Relaxed surfaces of NaClBr2 (Pnma)

Miller indices refer to the conventional cell with roughly a = 4.0 Å, b = 3.9 Å, c = 28.6 Å. A slab's termination, or an adsorbate's site, needn't be the most stable one. Unless it was free, the lattice is the bulk crystal's, which may come from another functional.

A (110) slab (32 Br, 16 Cl and 16 Na atoms), relaxed in r2SCAN+rVV10 with the first 30 atoms held:
64
Lattice="5.5652 0 0 0 29.2814 0 0 0 27.5203" pbc="T T F"
Cl 5.561 1.304 11.647
Br 2.713 20.776 11.583
Na 2.791 1.522 11.659
Na 0.037 27.759 11.688
Cl 2.832 27.977 11.7
Br 0.114 8.505 11.764
Br 3.451 18.651 12.309
Br 0.791 4.01 12.429
Cl 1.409 13.336 13.038
Br 4.127 23.146 12.974
Na 4.204 13.118 13.05
Cl 4.246 15.945 13.091
Na 1.451 16.163 13.079
Br 1.528 6.136 13.155
Br 4.864 25.271 13.7
Br 2.204 10.63 13.82
Cl 2.823 1.304 14.429
Na 0.053 1.522 14.441
Br 5.541 20.776 14.366
Br 2.942 8.505 14.546
Na 2.864 27.759 14.47
Cl 0.094 27.977 14.482
Br 0.713 18.651 15.091
Br 3.618 4.01 15.212
Na 1.467 13.118 15.833
Cl 4.237 13.336 15.82
Br 1.39 23.146 15.757
Br 4.355 6.136 15.937
Cl 1.508 15.945 15.873
Na 4.278 16.163 15.861
Br 4.083 23.339 7.327
Br 4.789 25.484 8.009
Br 5.426 20.763 8.67
Cl 2.691 1.3 8.848
Cl 5.564 27.997 8.904
Na 5.483 1.507 8.95
Na 2.769 27.841 8.958
Br 0.585 18.619 9.359
Br 3.6 4.098 9.51
Br 1.281 23.158 10.129
Cl 4.12 13.36 10.233
Br 4.392 6.19 10.268
Na 1.344 13.257 10.332
Cl 1.405 15.995 10.297
Na 4.182 16.149 10.346
Br 2.036 25.264 10.877
Br 4.939 10.613 10.963
Br 5.032 10.623 16.643
Br 2.129 25.253 16.557
Cl 0.099 1.355 17.224
Na 2.887 1.509 17.174
Na 0.16 27.897 17.188
Br 2.677 20.831 17.252
Cl 2.949 28 17.287
Br 0.223 8.517 17.391
Br 3.469 18.739 18.011
Br 0.919 3.979 18.161
Na 4.3 13.201 18.563
Cl 1.505 13.356 18.617
Na 1.586 16.148 18.57
Cl 4.377 15.941 18.672
Br 1.643 6.122 18.851
Br 2.28 10.843 19.512
Br 2.986 8.699 20.194

A (110) slab (32 Br, 16 Cl and 16 Na atoms), relaxed in r2SCAN+rVV10 with the first 18 atoms held:
64
Lattice="5.5652 0 0 0 29.2814 0 0 0 25.8283" pbc="T T F"
Br 2.037 25.271 11.463
Br 4.942 10.63 11.583
Br 2.713 20.776 12.128
Cl 5.561 1.304 12.192
Na 2.791 1.522 12.204
Na 0.037 27.759 12.233
Cl 2.832 27.977 12.245
Br 0.114 8.505 12.309
Br 3.451 18.651 12.854
Br 0.791 4.01 12.974
Br 4.127 23.146 13.52
Na 4.204 13.118 13.595
Cl 1.409 13.336 13.583
Cl 4.246 15.945 13.636
Na 1.451 16.163 13.624
Br 1.528 6.136 13.7
Br 4.864 25.271 14.245
Br 2.204 10.63 14.366
Br 0.492 4.298 7.246
Br 4.136 23.361 7.929
Cl 1.206 13.244 8.026
Br 1.495 6.245 8.126
Na 4 13.285 8.126
Na 1.241 16.002 8.131
Cl 4.018 15.975 8.059
Br 2.122 10.52 8.643
Br 4.848 25.522 8.593
Br 5.488 20.803 9.161
Cl 2.753 1.308 9.4
Na 0.005 1.673 9.448
Br 2.946 8.418 9.389
Cl 0.037 28.036 9.437
Na 2.807 27.846 9.511
Br 0.631 18.678 9.923
Br 3.505 3.957 10.183
Br 1.291 23.17 10.706
Na 1.309 13.122 10.8
Cl 4.075 13.33 10.846
Na 4.11 16.181 10.789
Br 4.255 6.083 10.896
Cl 1.335 15.977 10.876
Br 5.551 20.723 14.932
Cl 2.907 1.336 14.952
Na 0.131 1.541 15.039
Na 2.932 27.762 15.028
Cl 0.166 27.971 14.983
Br 2.95 8.529 15.122
Br 0.737 18.598 15.645
Br 3.61 4.038 15.905
Na 1.434 13.205 16.317
Cl 4.204 13.395 16.391
Cl 1.488 15.949 16.429
Na 4.236 16.313 16.381
Br 1.295 23.059 16.439
Br 4.318 6.162 16.667
Br 4.959 10.881 17.235
Br 2.119 25.161 17.186
Na 3 1.361 17.697
Br 2.746 20.886 17.702
Na 0.241 27.925 17.702
Cl 0.224 1.335 17.77
Cl 3.035 27.885 17.802
Br 0.105 8.72 17.9
Br 3.749 18.938 18.583

A (111) slab (32 Br, 16 Cl and 16 Na atoms), relaxed in r2SCAN+rVV10 with the first 30 atoms held:
64
Lattice="5.5652 0 0 2.7377 29.4133 0 0 0 27.2392" pbc="T T F"
Br 5.451 20.823 11.341
Br 4.265 6.1 11.52
Br 6.188 18.639 11.862
Na 1.377 13.061 12.076
Cl 4.147 13.279 12.085
Na 2.775 27.765 12.105
Cl 5.57 27.981 12.138
Cl 5.561 1.169 12.332
Na 2.791 1.385 12.364
Cl 6.983 15.871 12.384
Na 4.188 16.089 12.393
Br 4.942 10.511 12.608
Br 6.865 23.051 12.95
Br 5.679 8.327 13.129
Br 0.791 3.789 13.367
Br 7.602 25.098 13.873
Br 2.713 20.56 14.11
Br 1.528 5.836 14.29
Br 3.451 18.376 14.631
Na 4.204 12.798 14.846
Cl 1.409 13.016 14.855
Na 5.602 27.502 14.875
Cl 2.832 27.718 14.907
Cl 2.823 0.906 15.102
Na 5.618 1.122 15.134
Cl 4.246 15.608 15.154
Na 7.016 15.826 15.163
Br 2.204 10.248 15.378
Br 4.127 22.787 15.719
Br 2.942 8.064 15.899
Br 6.789 23.78 7.35
Br 7.513 25.847 8.206
Br 2.612 21.053 8.457
Br 3.338 18.853 8.941
Cl 1.281 13.575 9.295
Cl 2.743 28.264 9.348
Na 4.075 13.423 9.381
Na 5.51 28.07 9.396
Cl 2.697 1.427 9.528
Cl 4.137 16.181 9.607
Na 5.489 1.591 9.658
Br 2.175 10.735 9.695
Na 6.914 16.304 9.667
Br 3.993 23.32 10.101
Br 2.95 8.575 10.239
Br 3.519 4.082 10.523
Br 4.758 25.342 11.048
Br 3.635 3.545 16.191
Br 4.873 24.805 16.716
Br 5.443 20.312 17
Br 4.399 5.567 17.138
Br 6.218 18.152 17.544
Na 1.479 12.583 17.572
Cl 4.256 12.706 17.632
Na 2.904 27.296 17.581
Cl 5.696 27.46 17.711
Na 2.883 0.817 17.843
Cl 0.085 0.623 17.891
Cl 1.546 15.312 17.944
Na 4.318 15.464 17.858
Br 5.055 10.034 18.298
Br 5.781 7.834 18.782
Br 0.879 3.04 19.033
Br 1.604 5.107 19.89

A (112) slab (32 Br, 16 Cl and 16 Na atoms), relaxed in r2SCAN+rVV10 with the first 26 atoms held:
64
Lattice="5.5652 0 0 -0.0898 29.8054 0 0 0 25.8908" pbc="T T F"
Na 4.114 13.41 11.482
Cl 1.32 13.626 11.511
Br 2.624 21.207 11.47
Br 1.947 25.747 11.656
Br 2.115 10.822 11.774
Br 3.361 18.984 11.786
Br 3.528 4.059 11.905
Cl 4.156 16.179 12.05
Br 2.852 8.598 12.09
Na 1.361 16.396 12.078
Na -0.053 28.047 12.877
Cl 2.742 28.259 12.929
Br 4.265 6.011 13.014
Br 4.037 23.275 13.279
Cl 5.561 1.027 13.364
Na 2.791 1.239 13.417
Na 1.377 12.89 14.215
Cl 4.147 13.107 14.244
Br 5.451 20.688 14.204
Br 4.775 25.227 14.389
Br 4.942 10.302 14.507
Br 0.623 18.464 14.52
Br 0.791 3.539 14.638
Br 0.114 8.079 14.823
Cl 1.418 15.66 14.783
Na 4.188 15.876 14.812
Cl 2.506 29.253 7.447
Na 5.298 29.239 7.492
Br 4.15 24.475 7.697
Cl 5.345 2.124 7.905
Na 2.578 2.093 8.009
Br 5.422 21.667 8.613
Na 1.242 13.985 8.83
Cl 4.015 14.174 8.768
Br 4.922 11.314 8.88
Br 0.548 19.422 8.901
Br 4.781 26.411 8.866
Br 0.746 4.667 9.016
Br 0.171 9.12 9.201
Cl 1.319 16.715 9.316
Na 4.094 16.854 9.385
Br 1.571 6.587 10.134
Na 2.606 28.582 10.1
Cl 5.402 28.779 10.225
Br 1.237 23.803 10.514
Cl 2.661 1.54 10.674
Na 5.465 1.839 10.679
Na 2.734 27.419 15.55
Cl -0.024 27.704 15.653
Br 1.562 5.469 15.759
Br 1.222 22.628 16.004
Cl 2.774 0.404 16.098
Na 0.011 0.63 16.076
Na 4.224 12.362 16.896
Cl 1.437 12.505 16.969
Br 2.621 20.071 17.061
Br 2.082 24.422 17.267
Br 3.579 2.725 17.405
Br 2.24 9.771 17.396
Br 3.418 17.879 17.408
Cl 4.301 15.054 17.527
Na 1.508 15.215 17.462
Br 2.956 7.532 17.664
Br 4.333 4.712 18.424

A (001) slab (8 Br, 4 Cl and 4 Na atoms), relaxed in r2SCAN+rVV10 with the first 10 atoms held:
16
Lattice="3.9033 0 0 0 3.9668 0 0 0 41.6134" pbc="T T F"
Br 2.927 0.863 11.905
Br 2.927 1.897 14.03
Na 0.976 1.012 16.518
Cl 2.927 3.013 16.736
Cl 0.976 0.954 19.345
Na 2.927 2.955 19.563
Br 0.976 2.069 22.051
Br 0.976 3.104 24.176
Br 0.976 1.12 26.545
Br 0.976 0.086 28.671
Br 2.927 3.819 7.477
Br 2.927 2.805 9.566
Na 2.927 0.936 31.289
Cl 0.976 2.906 31.389
Na 0.976 2.942 34.116
Cl 2.927 0.955 34.161
